Relaxed structures: Pm-3m CuAu3(110) on Fm-3m CaO(100)

3 cells of CuAu3(110) on 6 of CaO(100), with [1-11] along [011]; the film is strained by +3.8% and −2.1% in the plane and −0.5% along its normal. The learned potential PET-MAD placed the film on the substrate, for up to three pairs of terminations. DFT then relaxed up to 6 Å on each side of the interface, with the rest of the substrate held and the rest of the film rigid, and the same atoms of each slab alone.

The interface (45 Au, 48 Ca, 15 Cu and 48 O atoms), relaxed in r2SCAN+rVV10:
156
Lattice="6.7783 0 0 0 10.1675 0 0 0 44.8" pbc="T T F"
Ca 1.696 1.692 6.581
Ca 5.085 1.692 6.581
O -0.001 3.386 6.612
O 3.389 3.386 6.612
Ca 1.696 5.081 6.581
Ca 5.085 5.081 6.581
O -0.001 6.775 6.612
O 3.389 6.775 6.612
Ca 1.696 8.47 6.581
Ca 5.085 8.47 6.581
O -0.001 10.165 6.612
O 3.389 10.165 6.612
Ca 0.001 3.388 8.947
Ca 3.39 3.388 8.947
Ca 0.001 6.777 8.947
Ca 3.39 6.777 8.947
Ca 0.001 10.166 8.947
Ca 3.39 10.166 8.947
O 1.694 1.694 8.957
O 5.083 1.694 8.957
O 1.694 5.084 8.957
O 5.083 5.084 8.957
O 1.694 8.473 8.957
O 5.083 8.473 8.957
O 0 0 11.339
O 3.389 0 11.339
Ca 1.695 1.695 11.339
Ca 5.084 1.695 11.339
O 0 3.389 11.339
O 3.389 3.389 11.339
Ca 1.695 5.084 11.339
Ca 5.084 5.084 11.339
O 0 6.778 11.339
O 3.389 6.778 11.339
Ca 1.695 8.473 11.339
Ca 5.084 8.473 11.339
Ca 0 0 13.735
Ca 3.389 0 13.735
O 1.695 1.695 13.735
O 5.084 1.695 13.735
Ca 0 3.389 13.735
Ca 3.389 3.389 13.735
O 1.695 5.084 13.735
O 5.084 5.084 13.735
Ca 0 6.778 13.735
Ca 3.389 6.778 13.735
O 1.695 8.473 13.735
O 5.084 8.473 13.735
O 0 0 16.132
O 3.389 0 16.132
Ca 1.695 1.695 16.132
Ca 5.084 1.695 16.132
O 0 3.389 16.132
O 3.389 3.389 16.132
Ca 1.695 5.084 16.132
Ca 5.084 5.084 16.132
O 0 6.778 16.132
O 3.389 6.778 16.132
Ca 1.695 8.473 16.132
Ca 5.084 8.473 16.132
Ca 0 0 18.528
Ca 3.389 0 18.528
O 1.695 1.695 18.528
O 5.084 1.695 18.528
Ca 0 3.389 18.528
Ca 3.389 3.389 18.528
O 1.695 5.084 18.528
O 5.084 5.084 18.528
Ca 0 6.778 18.528
Ca 3.389 6.778 18.528
O 1.695 8.473 18.528
O 5.084 8.473 18.528
Ca 1.688 1.7 20.899
Ca 5.087 1.698 20.892
O 0.009 3.398 20.921
O 3.375 3.394 20.922
Ca 1.697 5.085 20.911
Ca 5.08 5.089 20.91
O 0.006 6.782 20.939
O 3.384 6.779 20.946
Ca 1.703 8.467 20.909
Ca 5.08 8.466 20.925
O 3.414 10.163 20.922
O 6.754 10.154 20.934
O 1.678 1.7 23.173
O 5.075 1.691 23.21
O 5.077 5.095 23.16
O 1.706 8.471 23.182
Ca 3.347 0.046 23.285
Ca 3.389 3.381 23.305
Ca 6.76 3.391 23.311
Ca 0.013 6.784 23.321
Ca 0.062 10.16 23.31
O 1.692 5.061 23.373
Ca 3.391 6.762 23.384
O 5.085 8.456 23.411
Cu 1.659 4.95 25.333
Cu 4.994 8.317 25.378
Au 5.161 2.061 25.485
Au 2.602 9.358 25.975
Cu 0.566 0.839 26.075
Au 6.212 6.042 26.207
Au 4.078 4.45 26.277
Au 2.707 1.949 26.87
Au 0.249 3.445 26.925
Au 2.545 6.755 26.899
Au 0.296 8.512 26.989
Au 4.858 0.024 27.188
Au 4.803 7.581 28.318
Cu 4.861 2.612 28.351
Au 2.438 4.345 28.458
Au 0.346 0.915 28.593
Cu 0.348 6.026 28.594
Cu 2.551 9.361 28.58
Au 4.785 5.124 29.726
Au 2.604 1.82 29.788
Au 0.24 3.467 29.826
Au 2.595 6.872 29.825
Au 0.251 8.501 29.829
Au 4.807 0.047 29.905
Cu 0.256 0.953 31.225
Au 4.775 2.648 31.225
Cu 2.515 4.343 31.225
Au 0.256 6.037 31.225
Cu 4.775 7.732 31.225
Au 2.515 9.426 31.225
Au 4.775 0.106 32.632
Au 2.515 1.801 32.632
Au 0.256 3.495 32.632
Au 4.775 5.19 32.632
Au 2.515 6.885 32.632
Au 0.256 8.579 32.632
Au 0.255 0.953 34.048
Cu 4.772 2.652 34.04
Au 2.515 4.342 34.048
Cu 0.254 6.041 34.04
Au 4.774 7.731 34.048
Cu 2.513 9.43 34.04
Au 4.761 0.108 35.411
Au 2.528 1.797 35.414
Au 0.242 3.497 35.411
Au 4.787 5.186 35.414
Au 2.502 6.886 35.411
Au 0.268 8.575 35.414
Cu 0.261 0.955 36.913
Au 4.778 2.646 36.908
Cu 2.52 4.344 36.913
Au 0.259 6.035 36.908
Cu 4.779 7.733 36.913
Au 2.518 9.424 36.908
Au 4.854 0.102 38.191
Au 2.455 1.792 38.194
Au 0.335 3.491 38.191
Au 4.714 5.181 38.194
Au 2.594 6.881 38.191
Au 0.195 8.57 38.194

The strained slab of Pm-3m CuAu3(110) alone (45 Au and 15 Cu atoms), relaxed in r2SCAN+rVV10:
60
Lattice="6.7783 0 0 0 10.1675 0 0 0 25.6" pbc="T T F"
Au 4.781 2.628 6.595
Au 0.262 6.017 6.595
Au 2.521 9.406 6.595
Cu 0.263 0.933 6.714
Cu 2.523 4.322 6.714
Cu 4.782 7.711 6.714
Au 4.809 0.082 7.72
Au 2.493 1.784 7.719
Au 0.29 3.471 7.72
Au 4.752 5.174 7.719
Au 2.55 6.86 7.72
Au 0.233 8.563 7.719
Au 0.262 0.934 9.307
Cu 4.779 2.63 9.281
Au 2.521 4.323 9.307
Cu 0.261 6.019 9.281
Au 4.781 7.712 9.307
Cu 2.52 9.408 9.281
Au 4.772 0.088 10.625
Au 2.531 1.779 10.626
Au 0.253 3.477 10.625
Au 4.791 5.169 10.626
Au 2.512 6.867 10.625
Au 0.272 8.558 10.626
Cu 0.261 0.937 12.036
Au 4.78 2.631 12.036
Cu 2.521 4.326 12.036
Au 0.261 6.02 12.036
Cu 4.78 7.715 12.036
Au 2.521 9.409 12.036
Au 4.78 0.089 13.443
Au 2.521 1.784 13.443
Au 0.261 3.478 13.443
Au 4.78 5.173 13.443
Au 2.521 6.868 13.443
Au 0.261 8.562 13.443
Au 0.26 0.936 14.859
Cu 4.777 2.635 14.851
Au 2.52 4.325 14.859
Cu 0.259 6.024 14.851
Au 4.779 7.714 14.859
Cu 2.518 9.413 14.851
Au 4.766 0.091 16.222
Au 2.533 1.78 16.225
Au 0.247 3.48 16.222
Au 4.792 5.17 16.225
Au 2.507 6.869 16.222
Au 0.273 8.559 16.225
Cu 0.266 0.938 17.724
Au 4.783 2.629 17.719
Cu 2.525 4.327 17.724
Au 0.264 6.018 17.719
Cu 4.784 7.717 17.724
Au 2.523 9.407 17.719
Au 4.859 0.085 19.002
Au 2.46 1.775 19.005
Au 0.34 3.475 19.002
Au 4.719 5.164 19.005
Au 2.599 6.864 19.002
Au 0.2 8.553 19.005

The interface (45 Au, 48 Ca, 15 Cu and 48 O atoms), relaxed in r2SCAN+rVV10:
156
Lattice="6.7783 0 0 0 10.1675 0 0 0 46.08" pbc="T T F"
Ca 1.696 1.692 6.902
Ca 5.085 1.692 6.902
O -0.001 3.386 6.933
O 3.389 3.386 6.933
Ca 1.696 5.081 6.902
Ca 5.085 5.081 6.902
O -0.001 6.775 6.933
O 3.389 6.775 6.933
Ca 1.696 8.47 6.902
Ca 5.085 8.47 6.902
O -0.001 10.165 6.933
O 3.389 10.165 6.933
O 1.694 1.694 9.278
O 5.083 1.694 9.278
Ca 0.001 3.388 9.268
Ca 3.39 3.388 9.268
O 1.694 5.084 9.278
O 5.083 5.084 9.278
Ca 0.001 6.777 9.268
Ca 3.39 6.777 9.268
O 1.694 8.473 9.278
O 5.083 8.473 9.278
Ca 0.001 10.166 9.268
Ca 3.39 10.166 9.268
O 0 0 11.659
O 3.389 0 11.659
Ca 1.695 1.695 11.659
Ca 5.084 1.695 11.659
O 0 3.389 11.659
O 3.389 3.389 11.659
Ca 1.695 5.084 11.659
Ca 5.084 5.084 11.659
O 0 6.778 11.659
O 3.389 6.778 11.659
Ca 1.695 8.473 11.659
Ca 5.084 8.473 11.659
Ca 0 0 14.056
Ca 3.389 0 14.056
O 1.695 1.695 14.056
O 5.084 1.695 14.056
Ca 0 3.389 14.056
Ca 3.389 3.389 14.056
O 1.695 5.084 14.056
O 5.084 5.084 14.056
Ca 0 6.778 14.056
Ca 3.389 6.778 14.056
O 1.695 8.473 14.056
O 5.084 8.473 14.056
O 0 0 16.452
O 3.389 0 16.452
Ca 1.695 1.695 16.452
Ca 5.084 1.695 16.452
O 0 3.389 16.452
O 3.389 3.389 16.452
Ca 1.695 5.084 16.452
Ca 5.084 5.084 16.452
O 0 6.778 16.452
O 3.389 6.778 16.452
Ca 1.695 8.473 16.452
Ca 5.084 8.473 16.452
Ca 0 0 18.849
Ca 3.389 0 18.849
O 1.695 1.695 18.849
O 5.084 1.695 18.849
Ca 0 3.389 18.849
Ca 3.389 3.389 18.849
O 1.695 5.084 18.849
O 5.084 5.084 18.849
Ca 0 6.778 18.849
Ca 3.389 6.778 18.849
O 1.695 8.473 18.849
O 5.084 8.473 18.849
O 3.396 0.003 21.227
Ca 1.682 1.692 21.224
Ca 5.089 1.693 21.198
O 3.388 3.393 21.237
O 6.769 3.393 21.24
Ca 1.69 5.101 21.239
Ca 5.082 5.102 21.24
Ca 1.692 8.463 21.242
Ca 5.096 8.463 21.247
O 6.774 0 21.253
O 0.018 6.779 21.265
O 3.374 6.779 21.268
O 1.68 1.698 23.491
O 5.081 1.698 23.541
O 5.077 5.093 23.524
O 5.099 8.474 23.531
Ca 3.411 0.023 23.564
Ca 3.376 3.388 23.59
Ca 6.741 3.375 23.613
O 1.676 5.085 23.594
O 1.715 8.483 23.576
Ca 6.775 0.011 23.691
Ca 3.465 6.782 23.731
Ca 6.723 6.779 23.741
Au 1.959 8.851 25.743
Au 4.819 1.782 25.768
Au 1.664 4.593 25.756
Au 2.037 1.457 26.592
Au 4.347 4.605 26.724
Au 6.318 8.17 26.918
Cu 6.636 3.132 27.005
Cu 4.145 9.712 26.961
Cu 1.771 6.702 27.126
Au 6.504 0.613 27.944
Au 4.124 7.147 28.058
Au 6.462 5.569 28.157
Au 4.199 2.138 28.32
Au 2.042 3.891 28.264
Au 1.923 9.095 28.357
Cu 1.974 1.337 29.592
Cu 4.288 4.694 29.604
Cu 6.529 8.006 29.647
Au 4.37 9.677 29.62
Au 6.523 2.98 29.684
Au 1.988 6.368 29.707
Au 6.595 0.396 30.917
Au 4.288 2.055 31.041
Au 2.053 3.788 31.002
Au 6.526 5.48 31.013
Au 4.303 7.176 30.963
Au 2.057 8.9 31.049
Au 2.011 1.272 32.4
Cu 6.53 2.966 32.4
Au 4.27 4.661 32.4
Cu 2.011 6.356 32.4
Au 6.53 8.05 32.4
Cu 4.27 9.745 32.4
Au 6.53 0.425 33.807
Au 4.27 2.119 33.807
Au 2.011 3.814 33.807
Au 6.53 5.508 33.807
Au 4.27 7.203 33.807
Au 2.011 8.898 33.807
Cu 1.95 1.283 35.211
Au 6.568 2.943 35.21
Cu 4.21 4.672 35.211
Au 2.049 6.332 35.21
Cu 6.469 8.062 35.211
Au 4.309 9.721 35.21
Au 4.163 2.188 36.492
Au 6.422 5.578 36.492
Au 1.903 8.967 36.492
Au 6.448 0.485 36.841
Au 1.929 3.874 36.841
Au 4.189 7.263 36.841
Cu 6.526 2.949 37.931
Cu 2.007 6.338 37.931
Cu 4.266 9.727 37.931
Au 2.011 1.241 38.039
Au 4.27 4.63 38.039
Au 6.53 8.019 38.039
Au 4.517 1.877 39.141
Au 6.776 5.266 39.141
Au 2.257 8.655 39.141

The strained slab of Pm-3m CuAu3(110) alone (45 Au and 15 Cu atoms), relaxed in r2SCAN+rVV10:
60
Lattice="6.7783 0 0 0 10.1675 0 0 0 26.88" pbc="T T F"
Au 2.025 3.671 6.667
Au 4.556 1.961 6.809
Au 2.364 8.42 6.927
Au 2.053 1.103 7.709
Au 4.337 4.623 7.863
Cu 2.002 6.062 7.9
Cu 6.604 3.065 7.993
Au 6.568 8.117 8.018
Cu 4.337 9.741 7.978
Au 6.487 0.611 9.049
Au 4.172 7.222 8.997
Au 6.498 5.557 9.184
Au 1.99 3.828 9.371
Au 4.163 2.117 9.461
Au 1.945 9.116 9.489
Au 2.001 6.41 10.641
Cu 1.949 1.348 10.716
Cu 4.286 4.714 10.67
Cu 6.523 7.999 10.716
Au 4.388 9.657 10.694
Au 6.497 2.997 10.75
Au 6.592 0.395 12.022
Au 4.297 7.143 12
Au 2.04 3.832 12.096
Au 6.558 5.517 12.077
Au 4.293 2.064 12.154
Au 2.079 8.864 12.162
Au 2.014 1.284 13.486
Cu 6.533 2.979 13.486
Au 4.274 4.674 13.486
Cu 2.014 6.368 13.486
Au 6.533 8.063 13.486
Cu 4.274 9.757 13.486
Au 6.533 0.437 14.893
Au 4.274 2.132 14.893
Au 2.014 3.826 14.893
Au 6.533 5.521 14.893
Au 4.274 7.216 14.893
Au 2.014 8.91 14.893
Cu 1.953 1.296 16.297
Au 6.572 2.956 16.296
Cu 4.213 4.685 16.297
Au 2.053 6.345 16.296
Cu 6.472 8.074 16.297
Au 4.312 9.734 16.296
Au 4.166 2.201 17.577
Au 6.425 5.59 17.577
Au 1.906 8.979 17.577
Au 6.452 0.497 17.927
Au 1.933 3.887 17.927
Au 4.192 7.276 17.927
Cu 6.529 2.962 19.016
Cu 2.01 6.351 19.016
Cu 4.269 9.74 19.016
Au 2.014 1.253 19.125
Au 4.273 4.643 19.125
Au 6.533 8.032 19.125
Au 4.52 1.889 20.227
Au 0.001 5.278 20.227
Au 2.26 8.667 20.227

The interface (45 Au, 48 Ca, 15 Cu and 48 O atoms), relaxed in r2SCAN+rVV10:
156
Lattice="6.7783 0 0 0 10.1675 0 0 0 46.08" pbc="T T F"
Ca 1.696 1.692 7.111
Ca 5.085 1.692 7.111
O -0.001 3.386 7.142
O 3.389 3.386 7.142
Ca 1.696 5.081 7.111
Ca 5.085 5.081 7.111
O -0.001 6.775 7.142
O 3.389 6.775 7.142
Ca 1.696 8.47 7.111
Ca 5.085 8.47 7.111
O -0.001 10.165 7.142
O 3.389 10.165 7.142
O 1.694 1.694 9.487
O 5.083 1.694 9.487
Ca 0.001 3.388 9.477
Ca 3.39 3.388 9.477
O 1.694 5.084 9.487
O 5.083 5.084 9.487
Ca 0.001 6.777 9.477
Ca 3.39 6.777 9.477
O 1.694 8.473 9.487
O 5.083 8.473 9.487
Ca 0.001 10.166 9.477
Ca 3.39 10.166 9.477
O 0 0 11.869
O 3.389 0 11.869
Ca 1.695 1.695 11.869
Ca 5.084 1.695 11.869
O 0 3.389 11.869
O 3.389 3.389 11.869
Ca 1.695 5.084 11.869
Ca 5.084 5.084 11.869
O 0 6.778 11.869
O 3.389 6.778 11.869
Ca 1.695 8.473 11.869
Ca 5.084 8.473 11.869
Ca 0 0 14.265
Ca 3.389 0 14.265
O 1.695 1.695 14.265
O 5.084 1.695 14.265
Ca 0 3.389 14.265
Ca 3.389 3.389 14.265
O 1.695 5.084 14.265
O 5.084 5.084 14.265
Ca 0 6.778 14.265
Ca 3.389 6.778 14.265
O 1.695 8.473 14.265
O 5.084 8.473 14.265
O 0 0 16.662
O 3.389 0 16.662
Ca 1.695 1.695 16.662
Ca 5.084 1.695 16.662
O 0 3.389 16.662
O 3.389 3.389 16.662
Ca 1.695 5.084 16.662
Ca 5.084 5.084 16.662
O 0 6.778 16.662
O 3.389 6.778 16.662
Ca 1.695 8.473 16.662
Ca 5.084 8.473 16.662
Ca 0 0 19.058
Ca 3.389 0 19.058
O 1.695 1.695 19.058
O 5.084 1.695 19.058
Ca 0 3.389 19.058
Ca 3.389 3.389 19.058
O 1.695 5.084 19.058
O 5.084 5.084 19.058
Ca 0 6.778 19.058
Ca 3.389 6.778 19.058
O 1.695 8.473 19.058
O 5.084 8.473 19.058
O 0.018 0.01 21.447
Ca 1.712 1.692 21.448
Ca 5.075 1.689 21.445
Ca 1.692 5.082 21.447
Ca 5.089 5.085 21.446
O 3.398 6.769 21.45
Ca 1.687 8.473 21.44
Ca 5.095 8.472 21.436
O 3.402 3.397 21.476
O 6.771 3.386 21.467
O 6.772 6.766 21.468
O 3.377 10.163 21.454
O 1.69 5.076 23.731
O 5.085 8.462 23.712
Ca 6.768 0.009 23.814
O 1.744 1.683 23.83
O 5.093 1.685 23.751
Ca 0.006 3.357 23.817
Ca 3.386 6.803 23.788
O 1.673 8.478 23.79
Ca 3.373 3.398 23.887
O 5.086 5.087 23.913
Ca 0.03 6.791 23.9
Ca 3.409 10.13 23.85
Au 5.015 5.242 26.235
Au 2.579 1.748 26.398
Au 5.123 0.196 26.502
Au 0.569 8.73 26.457
Au 0.648 3.637 26.651
Au 2.855 6.901 26.666
Au 4.95 2.785 27.691
Cu 5.071 7.909 27.709
Cu 0.443 1.105 27.836
Cu 2.827 4.453 27.766
Au 0.417 6.216 27.776
Au 2.816 9.522 27.849
Au 4.894 5.445 29.088
Au 2.667 2.041 29.173
Au 0.429 8.829 29.227
Au 4.945 0.374 29.28
Au 0.331 3.734 29.324
Au 2.601 7.096 29.342
Au 0.45 1.168 30.636
Cu 4.907 2.865 30.63
Au 2.707 4.537 30.607
Cu 0.371 6.231 30.626
Au 4.954 7.934 30.601
Cu 2.692 9.654 30.638
Au 4.945 0.317 32.015
Au 2.686 2.011 32.015
Au 0.426 3.706 32.015
Au 4.945 5.401 32.015
Au 2.686 7.095 32.015
Au 0.426 8.79 32.015
Cu 0.426 1.164 33.422
Au 4.945 2.859 33.422
Cu 2.686 4.553 33.422
Au 0.426 6.248 33.422
Cu 4.945 7.942 33.422
Au 2.686 9.637 33.422
Au 4.936 0.316 34.836
Au 2.697 2.007 34.835
Au 0.417 3.705 34.836
Au 4.957 5.396 34.835
Au 2.676 7.094 34.836
Au 0.438 8.785 34.835
Au 0.427 1.161 36.153
Cu 4.944 2.857 36.177
Au 2.687 4.551 36.153
Cu 0.425 6.246 36.177
Au 4.946 7.94 36.153
Cu 2.685 9.635 36.177
Au 4.975 0.311 37.741
Au 2.658 2.014 37.741
Au 0.456 3.7 37.741
Au 4.918 5.403 37.741
Au 2.716 7.089 37.741
Au 0.399 8.792 37.741
Cu 0.429 1.162 38.746
Cu 2.688 4.551 38.746
Cu 4.948 7.941 38.746
Au 4.948 2.858 38.865
Au 0.429 6.247 38.865
Au 2.688 9.636 38.865

The strained slab of Pm-3m CuAu3(110) alone (45 Au and 15 Cu atoms), relaxed in r2SCAN+rVV10:
60
Lattice="6.7783 0 0 0 10.1675 0 0 0 25.6" pbc="T T F"
Au 5.03 0.283 6.625
Au 2.647 1.995 6.624
Au 0.515 3.672 6.625
Au 4.902 5.389 6.626
Au 2.774 7.071 6.625
Au 0.39 8.782 6.626
Cu 0.449 1.144 7.881
Au 4.969 2.837 7.908
Cu 2.709 4.53 7.882
Au 0.452 6.223 7.905
Cu 4.973 7.92 7.881
Au 2.711 9.615 7.919
Au 4.96 0.294 9.39
Au 2.726 1.989 9.389
Au 0.438 3.679 9.39
Au 4.987 5.378 9.39
Au 2.696 7.064 9.389
Au 0.463 8.761 9.39
Au 0.456 1.136 10.752
Cu 4.972 2.832 10.76
Au 2.713 4.526 10.752
Cu 0.452 6.221 10.76
Au 4.969 7.918 10.751
Cu 2.712 9.607 10.761
Au 4.973 0.289 12.158
Au 2.714 1.983 12.158
Au 0.454 3.678 12.158
Au 4.973 5.372 12.158
Au 2.714 7.067 12.158
Au 0.454 8.762 12.158
Cu 0.454 1.136 13.565
Au 4.973 2.831 13.565
Cu 2.714 4.525 13.565
Au 0.454 6.22 13.565
Cu 4.973 7.914 13.565
Au 2.714 9.609 13.565
Au 4.964 0.288 14.979
Au 2.725 1.979 14.977
Au 0.445 3.677 14.979
Au 4.985 5.368 14.977
Au 2.704 7.066 14.979
Au 0.466 8.757 14.977
Au 0.455 1.133 16.295
Cu 4.972 2.829 16.32
Au 2.715 4.522 16.295
Cu 0.453 6.218 16.32
Au 4.974 7.912 16.295
Cu 2.713 9.607 16.32
Au 5.003 0.282 17.884
Au 2.686 1.985 17.884
Au 0.484 3.672 17.884
Au 4.946 5.375 17.884
Au 2.744 7.061 17.884
Au 0.427 8.764 17.884
Cu 0.457 1.134 18.889
Cu 2.716 4.523 18.889
Cu 4.976 7.912 18.889
Au 4.976 2.83 19.008
Au 0.457 6.219 19.008
Au 2.716 9.608 19.008
